Relaxed surfaces of HfTa2Sb (Cmcm)

Miller indices refer to the conventional cell with roughly a = 4.5 Å, b = 19.6 Å, c = 3.5 Å. A slab's termination, or an adsorbate's site, needn't be the most stable one. Unless it was free, the lattice is the bulk crystal's, which may come from another functional.

A (010) slab (4 Hf, 4 Sb and 8 Ta atoms), relaxed in PBEsol:
16
Lattice="3.5432 0 0 0 4.4744 0 0 0 32.347" pbc="T T F"
Hf 0.886 0 7.856
Sb 2.657 2.237 7.865
Ta 2.657 0 10.096
Ta 0.886 2.237 10.161
Ta 2.657 2.237 12.334
Ta 0.886 0 12.436
Sb 0.886 2.237 14.495
Hf 2.657 0 14.98
Hf 0.886 2.237 17.367
Sb 2.657 0 17.852
Ta 2.657 2.237 19.911
Ta 0.886 0 20.013
Ta 2.657 0 22.186
Ta 0.886 2.237 22.251
Sb 0.886 0 24.482
Hf 2.657 2.237 24.491
